Relaxed structures: amorphous Ge35As30S35

A learned potential made each cell by melting and quenching, and DFT then relaxed it at 0 K.

A cell of the glass, with its volume free (30 As, 35 Ge and 35 S atoms), relaxed in r2SCAN+rVV10:
100
Lattice="13.4373 0 0 0 13.4373 0 0 0 13.4373" pbc="T T T"
S 8.929 7.019 0.05
As 11.228 9.679 0.095
S 9.008 12.207 0.406
As 10.833 1.799 0.772
S 11.888 3.848 0.83
S 5.473 12.007 0.754
Ge 2.504 3.159 0.942
Ge 12.333 7.515 0.887
As 1.378 7.533 1.197
As 1.077 11.753 1.179
As 4.513 2.006 1.634
S 5.893 7.128 2.112
Ge 8.393 13.293 2.326
Ge 1.663 9.65 2.405
As 12.337 12.041 2.404
As 12.463 1.049 2.501
As 9.099 2.189 2.567
As 5.933 13.144 2.739
S 1.441 3.732 2.825
As 9.567 5.364 2.887
S 3.857 9.932 2.962
As 5.488 3.698 3.202
Ge 11.503 6.856 3.171
Ge 7.87 7.134 3.234
S 8.656 9.211 3.196
Ge 4.638 7.977 3.751
Ge 3.248 4.442 3.985
S 9.608 12.522 4.021
S 1.948 13.184 4.169
As 10.644 1.125 4.271
S 2.873 6.673 4.269
Ge 10.61 8.901 4.445
S 0.565 9.6 4.364
Ge 0.201 11.826 4.51
As 5.794 1.818 4.729
Ge 13.249 5.697 4.692
Ge 5.671 11.61 4.982
S 11.739 3.996 5.261
As 9.59 4.646 5.264
Ge 7.164 6.874 5.546
S 5.714 8.581 5.654
Ge 3.41 12.815 5.868
S 2.766 3.704 6.113
S 6.199 4.968 6.117
As 9.519 6.998 6.237
Ge 7.885 1.753 6.265
Ge 4.034 1.772 6.377
S 12.635 7.182 6.576
S 9.903 11.045 6.602
S 6.852 12.965 6.819
S 2.691 8.596 7.008
As 13.194 12.253 6.992
As 12.62 1.366 7.096
Ge 4.158 5.614 7.225
As 11.689 10.353 7.777
Ge 0.876 7.611 7.901
As 10.29 1.269 7.971
Ge 8.417 11.896 8.046
As 2.011 12.488 7.952
S 7.293 2.39 8.417
Ge 5.063 2.35 8.612
Ge 2.42 10.166 8.579
S 11.158 4.79 8.692
As 10.058 6.776 8.687
S 7.517 9.936 8.735
S 0.374 2.174 8.793
S 4.554 4.434 9.189
S 1.197 5.854 9.248
S 0.485 9.308 9.379
As 10.202 3.016 9.73
As 7.754 6.711 9.719
As 9.545 13.169 9.814
Ge 11.156 11.309 10.037
S 4.306 7.395 10.221
Ge 4.026 9.618 10.407
Ge 6.302 10.467 10.545
Ge 12.452 2.527 10.626
As 13.372 12.106 10.824
S 6.472 12.695 10.809
As 7.602 4.564 10.891
Ge 4.33 1.689 11.011
S 2.323 2.973 11.005
Ge 2.274 6.78 11.001
As 10.88 9.079 11.155
Ge 8.61 8.143 11.548
S 3.136 13.376 11.856
As 12.735 0.619 12.214
S 12.275 6.507 12.219
Ge 12.992 4.373 12.356
S 7.028 9.489 12.399
Ge 2.046 4.74 12.494
Ge 1.533 8.662 12.467
S 3.407 9.932 12.518
Ge 1.636 1.422 12.645
As 6.03 5.101 12.72
Ge 13.391 10.545 12.766
S 7.56 1.657 12.994
Ge 5.56 2.693 12.956
Ge 7.064 12.895 12.979
As 8.462 4.845 13.202

A cell of the glass, with its volume free (30 As, 35 Ge and 35 S atoms), relaxed in r2SCAN+rVV10:
100
Lattice="13.6111 0 0 0 13.6111 0 0 0 13.6111" pbc="T T T"
S 0.101 5.656 0.295
S 5.896 5.959 0.35
S 9.404 6.748 0.59
Ge 3.191 0.12 0.807
As 10.641 12.089 0.832
S 2.053 2.151 0.854
Ge 2.259 5.324 0.852
Ge 8.585 10.719 0.89
Ge 6.573 1.614 1.044
Ge 9.492 0.66 1.346
Ge 4.855 7.697 1.306
S 2.717 7.364 1.711
Ge 9.638 8.62 1.841
S 4.857 3.14 2.337
Ge 11.477 5.536 2.48
S 11.858 8.004 2.517
Ge 6.585 11.262 2.48
S 7.648 0.231 2.607
Ge 2.621 3.581 2.703
S 2.822 10.84 2.799
As 10.44 2.36 2.878
S 10.758 11.366 2.961
As 3.806 12.845 3.097
As 12.733 1.68 3.244
As 5.993 8.696 3.156
As 12.93 11.459 3.586
S 9.419 5.685 3.897
S 1.962 0.068 4.193
Ge 9.043 7.947 4.179
Ge 6.054 3.707 4.284
As 13.331 5.436 4.29
Ge 3.976 9.561 4.3
S 7.973 11.331 4.38
S 4.591 5.481 4.631
Ge 11.392 8.326 4.803
As 9.239 1.646 4.937
Ge 2.408 2.179 4.872
Ge 12.432 13.496 4.864
Ge 12.912 3.216 5.144
As 2.284 8.051 5.36
S 4.661 1.992 5.529
As 12.256 10.408 5.705
S 10.306 13.443 5.672
Ge 6.865 10.415 6.029
S 4.689 10.915 5.972
Ge 7.473 8.058 6.079
As 10.639 3.271 6.151
Ge 9.865 5.608 6.237
As 12.254 6.527 6.2
Ge 5.466 6.59 6.369
Ge 0.888 9.828 6.471
As 0.91 2.427 6.855
Ge 0.114 0.002 6.971
As 1.974 11.99 7.187
As 3.567 7.729 7.498
Ge 4.851 2.3 7.799
S 6.398 5.286 7.933
As 2.536 5.479 7.943
S 8.929 7.984 7.854
S 7.711 11.408 7.862
As 7.011 1.065 8.112
S 3.111 1.097 8.539
S 0.373 8.994 8.541
Ge 10.531 2.934 8.559
As 12.065 13.284 8.856
As 4.595 4.428 8.987
S 11.093 5.097 9.049
Ge 8.055 9.588 9.113
Ge 1.251 10.933 9.31
As 12.638 2.003 9.416
As 8.297 2.578 9.663
S 6.131 8.73 9.919
As 6.253 13.316 10.026
S 3.286 10.412 10.21
As 3.835 0.001 10.329
Ge 1.832 5.74 10.383
As 13.142 12.01 10.711
S 9.413 10.081 10.828
S 1.861 3.638 11.138
S 8.267 5.859 11.076
Ge 10.518 5.521 11.157
As 9.178 0.865 11.263
S 3.656 6.751 11.323
As 5.356 1.541 11.49
Ge 11.377 1.975 11.504
S 11.656 7.434 11.491
Ge 2.939 8.816 11.69
As 0.786 0.212 11.889
Ge 0.153 6.815 11.96
Ge 6.598 9.105 12.063
As 7.869 11.15 12.154
S 0.868 8.933 12.427
S 11.329 3.993 12.535
Ge 3.433 3.611 12.898
Ge 7.627 6.996 12.906
S 12.553 0.893 13.08
As 8.583 2.192 13.254
S 4.619 9.446 13.25
As 5.36 13.512 13.321
S 1.583 12.419 13.475

A cell of the glass, with its volume free (30 As, 35 Ge and 35 S atoms), relaxed in r2SCAN+rVV10:
100
Lattice="13.4817 0 0 0 13.4817 0 0 0 13.4817" pbc="T T T"
S 10.358 11.898 0.1
As 3.883 6.245 0.246
Ge 9.308 10.01 0.187
Ge 10.036 2.389 0.549
Ge 0.533 3.099 0.569
S 10.501 4.657 0.614
Ge 6.168 3.431 0.793
S 0.015 10.546 0.929
S 7.262 10.07 1.024
Ge 6.077 12.551 1.065
As 4.081 2.152 1.208
S 10.337 8.376 1.431
As 0.449 7.43 1.82
As 0.118 1.119 2.012
Ge 0.377 4.97 2.198
As 4.801 7.53 2.159
As 8.662 7.239 2.472
Ge 11.361 1.966 2.663
S 7.083 4.258 2.678
S 7.504 13.392 2.726
Ge 2.506 8.04 3.089
Ge 3.721 3.544 3.173
Ge 7.954 9.616 3.21
S 2.405 10.284 3.234
Ge 11.754 4.348 3.316
Ge 5.248 5.417 3.436
As 9.862 11.146 3.693
Ge 12.488 7.951 3.837
S 1.713 4.217 3.903
S 5.947 10.265 4.013
As 10.542 6.374 4.093
S 11.757 10.006 4.321
S 4.204 13.349 4.331
Ge 6.306 12.512 4.393
As 10.29 0.979 4.656
Ge 4.623 2.038 4.912
As 12.223 13.059 5.221
S 12.616 4.395 5.547
S 5.82 5.834 5.548
As 2.594 7.697 5.526
As 3.031 10.158 5.463
S 6.678 2.294 5.657
As 0.197 7.468 5.948
As 0.692 0.976 6
As 0.845 10.997 6.245
Ge 9.281 11.291 6.164
As 10.948 5.624 6.555
As 7.261 12.633 6.629
Ge 10.828 2.223 6.755
S 3.569 2.66 6.837
S 9.447 4.069 7.012
Ge 4.074 5.175 7.037
As 7.049 8.765 7.215
Ge 13.172 2.808 7.4
S 9.218 9.385 7.407
As 11.16 12.367 7.384
As 13.135 9.298 7.479
As 5.789 10.841 7.453
Ge 5.689 1.886 7.834
S 3.434 12.917 7.768
As 1.175 12.843 7.889
S 9.989 0.662 8.192
S 3.285 8.829 8.636
S 1.084 5.851 8.693
S 5.311 4.068 8.923
Ge 1.157 8.15 9.099
Ge 6.489 8.117 9.568
As 6.475 11.849 9.623
S 7.981 6.384 9.726
As 4.255 7.058 9.678
S 11.529 7.447 9.764
Ge 4.156 12.666 9.903
Ge 12.897 5.74 10.148
S 11.591 3.985 10.391
S 0.669 1.649 10.46
Ge 6.72 4.694 10.542
S 4.313 1.28 10.672
S 12.608 11.036 10.834
S 8.036 2.895 10.936
As 6.487 10.036 11.233
Ge 10.368 11.684 11.154
As 2.596 11.308 11.257
S 9.456 9.324 11.517
Ge 1.217 8.095 11.586
Ge 2.428 1.274 11.848
Ge 12.769 2.723 11.871
Ge 3.615 7.909 11.948
Ge 11.157 7.784 12.018
S 0.288 6.095 12.172
S 11.048 1.358 12.282
As 9.58 5.693 12.267
Ge 13.005 9.595 12.491
As 4.386 10.145 12.491
S 7.201 13.437 12.682
Ge 5.993 5.379 12.829
As 2.729 3.36 13.015
Ge 7.758 2.056 13.076
S 7.737 6.796 13.232
As 2.38 12.79 13.223
Ge 13.276 12.791 13.423

A cell of the glass, with its volume free (30 As, 35 Ge and 35 S atoms), relaxed in r2SCAN+rVV10:
100
Lattice="13.4692 0 0 0 13.4692 0 0 0 13.4692" pbc="T T T"
Ge 2.547 8.694 0.006
Ge 10.015 5.619 0.086
As 0.459 6.039 0.346
Ge 12.643 8.2 0.39
As 4.572 4.771 0.828
As 12.068 4.518 0.889
S 1.875 2.476 0.98
As 6.398 1.398 1.116
As 5.192 12.687 1.328
S 8.763 11.966 1.432
Ge 11.677 0.522 1.494
As 8.061 5.087 1.52
As 3.957 6.969 1.668
Ge 0.876 11.214 1.731
S 2.877 10.285 1.808
Ge 6.939 10.609 1.916
S 9.905 1.848 2.013
As 7.423 7.488 2.065
Ge 0.314 1.539 2.263
Ge 3.283 3.451 2.441
As 12.496 9.672 2.397
Ge 8.215 0.393 2.456
Ge 1.715 6.387 2.484
Ge 4.999 1.819 3.069
S 4.07 13.191 3.216
Ge 11.558 4.874 3.252
S 11.905 12.803 3.435
As 5.587 6.542 3.508
As 0.718 12.907 3.517
Ge 0.429 8.088 3.616
As 9.127 5.035 3.781
As 9.118 7.53 3.904
Ge 13.252 3.238 3.992
As 1.972 4.554 4.177
S 7.15 10.755 4.232
S 6.627 2.733 4.383
S 12.464 6.524 4.52
Ge 7.765 12.846 4.754
As 5.211 8.37 5.17
S 1.524 8.626 5.419
Ge 4.371 4.82 5.521
Ge 0.87 10.894 5.636
S 12.688 2.079 5.836
Ge 7.528 7.714 5.835
S 9.616 12.708 6.062
S 6.002 13.254 6.118
S 7.393 5.448 6.442
S 11.186 8.869 6.36
Ge 6.266 1.963 6.491
Ge 10.891 6.567 6.609
S 2.859 11.367 6.741
As 2.869 1.292 6.828
As 3.841 6.974 6.781
As 4.393 3.211 7.5
S 12.989 11.559 7.507
S 8.179 2.272 7.674
As 8.386 9.13 7.739
Ge 13.164 3.104 7.797
S 1.007 4.923 7.814
Ge 8.994 0.205 7.965
Ge 12.299 9.594 8.122
Ge 12.875 6.435 8.213
S 11.027 3.669 8.428
As 1.162 1.302 8.632
As 5.451 7.087 8.625
As 6.083 9.432 8.628
As 7.369 5.489 8.672
As 9.263 7.073 8.71
S 0.551 8.278 8.673
As 4.148 0.315 8.753
Ge 2.592 11.838 8.918
S 10.984 0.074 9.04
S 7.543 12.281 8.95
S 3.15 9.861 9.83
S 11.073 9.827 10.022
As 2.925 1.963 10.195
As 0.681 12.522 10.433
Ge 11.199 4.145 10.598
S 12.384 6.149 10.599
Ge 10.549 7.757 10.728
Ge 4.939 6.386 10.894
S 5.265 4.248 11.096
Ge 7.553 12.74 11.121
Ge 10.873 0.609 11.221
Ge 6.227 9.545 11.152
S 2.831 6.659 11.407
S 5.574 0.252 11.486
S 12.24 2.439 11.608
S 9.279 4.601 11.607
S 8.729 1.073 11.749
Ge 3.944 10.158 11.924
As 1.954 0.477 11.972
S 6.609 7.467 11.977
S 7.91 10.743 12.082
Ge 3.063 4.388 12.187
S 0.302 9.365 12.244
Ge 3.962 12.561 12.583
Ge 0.215 11.613 12.79
As 11.332 12.396 12.994
As 10.247 8.043 13.142

A cell of the glass, with its volume free (30 As, 35 Ge and 35 S atoms), relaxed in r2SCAN+rVV10:
100
Lattice="13.5112 0 0 0 13.5112 0 0 0 13.5112" pbc="T T T"
S 5.044 6.822 0.041
S 11.229 11.194 0.024
Ge 1.586 3.398 0.391
Ge 2.877 6.376 0.679
Ge 12.519 2.884 0.857
Ge 2.186 8.829 0.945
S 7.045 9.712 0.921
Ge 11.975 9.316 0.977
Ge 4.199 1.278 1.14
S 5.613 13.002 1.092
S 9.132 13.474 1.06
Ge 5.848 8.062 1.692
S 10.227 8.413 2.008
Ge 3.033 4.402 2.219
As 0.44 10.135 2.193
S 2.591 0.352 2.379
Ge 7.386 0.679 2.373
As 5.229 3.23 2.383
S 12.787 1.165 2.504
S 3.931 9.164 2.56
S 9.538 2.939 2.817
Ge 9.14 10.45 3.049
S 0.512 6.545 3.214
S 6.921 6.902 3.272
Ge 11.331 2.042 3.869
Ge 2.442 5.834 4.135
Ge 0.275 8.602 4.082
As 5.573 11.649 4.093
Ge 3.953 0.032 4.156
S 7.534 12.661 4.344
As 8.648 4.19 4.434
Ge 3.634 7.97 4.539
Ge 7.817 8.692 4.562
As 4.801 2.372 4.687
S 12.366 3.853 4.662
S 12.822 11.945 4.685
As 2.292 2.769 4.831
Ge 10.954 10.585 4.936
S 11.879 8.482 5.171
S 10.454 0.758 5.525
S 1.947 9.093 5.5
S 2.367 12.787 5.604
As 10.748 5.013 5.667
Ge 5.653 8.777 5.752
As 7.785 2.385 5.851
As 1.813 4.714 6.227
S 8.82 7.518 6.399
As 4.758 10.96 6.371
Ge 12.366 13.262 6.437
Ge 2.2 1.209 6.674
As 9.801 11.2 7.128
As 4.042 4.836 7.214
S 0.105 1.378 7.458
As 10.537 3.437 7.568
As 6.007 7.322 7.668
As 4.326 1.46 7.94
As 8.088 3.726 7.886
Ge 9.667 8.939 7.963
S 13.338 9.896 7.991
As 6.418 11.664 8.035
As 3.582 7.058 8.196
Ge 11.935 11.635 8.242
S 12.906 6.405 8.299
Ge 11.942 8.342 8.905
Ge 6.382 9.352 8.986
As 2.487 11.477 9.056
As 3.505 3.476 9.234
Ge 11.364 5.031 9.228
Ge 4.542 12.821 9.203
As 7.587 1.703 9.254
As 9.895 0.887 9.521
S 8.422 9.124 9.86
As 5.562 4.53 10.245
S 9.792 6.198 10.21
As 12.485 12.94 10.269
As 1.454 13.24 10.449
As 4.028 6.548 10.572
S 12.496 3.749 10.683
S 1.519 8.169 10.801
S 5.071 8.713 10.848
Ge 2.952 9.891 10.889
S 9.352 12.657 10.854
S 5.127 0.087 11.188
Ge 12.908 8.929 11.153
Ge 10.911 2.292 11.339
Ge 7.313 2.098 11.705
Ge 12.814 11.251 11.97
S 9.201 3.29 12.486
As 5.461 3.626 12.546
Ge 10.173 5.602 12.505
Ge 6.021 11.831 12.474
As 3.363 2.159 12.568
S 1.659 5.342 12.625
Ge 8.022 13.348 12.606
S 12.11 1.154 12.813
As 1.308 12.401 12.822
S 12.334 7.696 12.95
As 3.152 10.792 13.131
S 8.17 6.501 13.209
Ge 8.914 8.663 13.282

A cell of the glass, with its volume free (30 As, 35 Ge and 35 S atoms), relaxed in r2SCAN+rVV10:
100
Lattice="13.4821 0 0 0 13.4821 0 0 0 13.4821" pbc="T T T"
As 5.201 2.803 0.2
Ge 5.451 5.29 0.248
As 6.597 8.582 0.718
As 2.845 3.148 0.933
As 7.568 6.316 0.918
S 0.4 5.142 1.32
S 12.899 10.695 1.393
Ge 1.211 9.115 1.528
As 6.543 12.753 1.513
As 1.917 0.917 1.558
As 12.975 1.594 1.626
S 3.855 6.233 1.581
S 10.818 7.166 2.094
Ge 6.303 1.687 2.176
Ge 13.095 7.135 2.163
As 4.803 8.108 2.371
S 4.658 11.856 2.424
S 9.754 3.585 2.551
As 9.985 13.37 2.801
Ge 13.269 3.681 2.884
Ge 8.556 1.889 3.338
As 7.779 10.24 3.27
Ge 3.479 3.827 3.393
Ge 13.017 11.61 3.411
As 12.206 0.461 3.746
S 6.775 5.039 3.842
S 4.924 1.902 3.897
Ge 11.233 4.304 4.141
S 1.675 11.577 4.097
Ge 6.176 7.167 4.274
Ge 10.803 6.874 4.358
Ge 5.75 11.304 4.363
Ge 9.534 11.524 4.377
S 1.337 3.072 4.468
S 13.207 6.672 4.453
As 11.499 10.014 4.602
Ge 1.298 8.493 4.727
As 8.197 8.449 4.827
S 2.645 6.648 5.255
S 8.232 2.171 5.585
Ge 6.895 3.96 5.789
S 4.537 9.887 5.842
Ge 5.806 13.426 5.871
S 11.609 3.205 6.023
Ge 4.505 7.557 5.967
Ge 1.331 12.769 6.04
S 3.41 0.311 6.158
Ge 0.326 4.087 6.545
S 8.762 11.865 6.482
S 4.841 3.639 6.673
Ge 8.21 9.699 7.003
As 11.778 10.321 7.04
S 7.995 5.486 7.091
Ge 0.456 9.028 7.065
As 10.291 8.422 7.582
S 0.779 2.003 7.911
As 1.812 10.868 8.006
Ge 3.393 1.38 8.315
As 4.895 7.126 8.326
As 6.021 9.852 8.297
Ge 5.905 12.394 8.274
S 0.541 7.296 8.534
As 5.172 4.662 8.707
S 9.093 2.272 8.792
Ge 8.91 4.477 8.861
S 10.871 5.474 9.081
S 0.431 12.284 9.075
Ge 2.636 7.539 9.321
S 3.143 4.215 9.615
S 4.2 12.972 9.577
S 7.679 12.953 9.682
As 3.11 9.865 9.87
As 10.913 8.638 9.969
Ge 0.287 2.136 10.109
As 10.621 11.075 10.069
As 11.852 0.65 10.306
As 6.808 9.458 10.692
S 7.754 4.643 10.806
Ge 10.066 2.208 10.862
Ge 12.924 11.32 10.873
Ge 11.265 4.364 11.014
S 13.458 4.115 11.131
As 2.697 5.877 11.149
S 2.154 1.437 11.157
Ge 6.631 1.38 11.331
Ge 8.918 8.308 11.274
As 5.094 6.311 11.51
Ge 1.382 10.053 11.63
Ge 7.385 11.698 11.567
Ge 8.705 6.099 12.228
As 4.996 8.637 12.259
As 9.718 11.465 12.414
S 8.729 1.471 12.478
As 12.455 13.122 12.484
As 5.604 12.894 12.709
Ge 1.381 0.05 12.775
S 10.789 5.532 12.835
S 1.028 8.198 12.756
S 2.449 11.544 12.948
S 9.64 9.354 13.138
